Relaxed point defects in ScNi4Sb2 (P42/mnm)

Each is one defect in a periodic cell, named by the atoms that it adds and removes. Nearby atoms may have rearranged, and its site needn't be the most stable one. Unless it was free, the lattice is the bulk crystal's, which may come from another functional.

One interstitial He atom (HeNi32Sb16Sc8), relaxed in PBEsol with the lattice free:
57
Lattice="-7.2315 -7.2315 0 -7.1405 7.1405 -0.0003 0.0453 7.1862 -8.1789" pbc="T T T"
Sb -9.212 5.032 -8.166
Sc -7.121 7.121 -8.177
Sb -5.032 9.212 -8.166
He -3.56 3.56 -7.411
Sb -5.577 5.577 -6.161
Sb -8.662 8.662 -6.161
Sb -8.672 1.441 -6.133
Ni -6.356 2.617 -6.141
Sc -10.738 3.507 -6.124
Ni -7.878 4.483 -6.144
Sb -12.804 5.573 -6.133
Ni -9.764 6.366 -6.145
Ni -2.617 6.356 -6.141
Ni -11.63 7.889 -6.141
Ni -4.483 7.878 -6.144
Ni -6.366 9.764 -6.145
Ni -7.889 11.63 -6.141
Sc -3.548 3.548 -5.573
Sc -7.168 -0.064 -4.068
Ni -9.988 0.837 -4.097
Ni -2.827 0.957 -4.098
Sb -12.282 1.963 -4.117
Ni -8.069 2.757 -4.097
Ni -0.957 2.827 -4.098
Ni -13.408 4.256 -4.097
Ni -6.149 4.278 -4.097
Sb -9.194 5.051 -4.117
Ni -4.278 6.149 -4.097
Ni -11.487 6.176 -4.097
Sc -7.121 7.121 -4.129
Sb -5.189 1.917 -4.032
Sb -1.917 5.189 -4.032
Ni -6.454 -4.602 -2.088
Ni -2.629 -0.778 -2.088
Ni -11.708 0.651 -2.088
Sb -1.5 1.5 -2.06
Sc -10.737 3.506 -2.137
Sc -3.551 3.551 -2.075
Ni -7.882 4.476 -2.088
Sb -5.603 5.603 -2.059
Ni -7.927 -2.713 -2.001
Sb -5.639 -1.593 -2.047
Ni -9.818 -0.822 -1.999
Ni -4.518 0.696 -2.001
Sb -8.696 1.465 -2.045
Ni -6.41 2.586 -1.999
Ni -8.128 -4.443 -0.002
Ni -6.247 -2.909 -0.022
Ni -11.546 -1.023 -0.001
Ni -4.322 -0.984 -0.022
Ni -10.015 0.861 -0.019
Ni -2.789 0.896 -0.002
Sb -12.369 1.876 -0.044
Ni -8.093 2.784 -0.019
Ni -6.208 4.314 -0.001
Sb -9.108 5.138 -0.044
Sc -7.122 7.122 -0.024
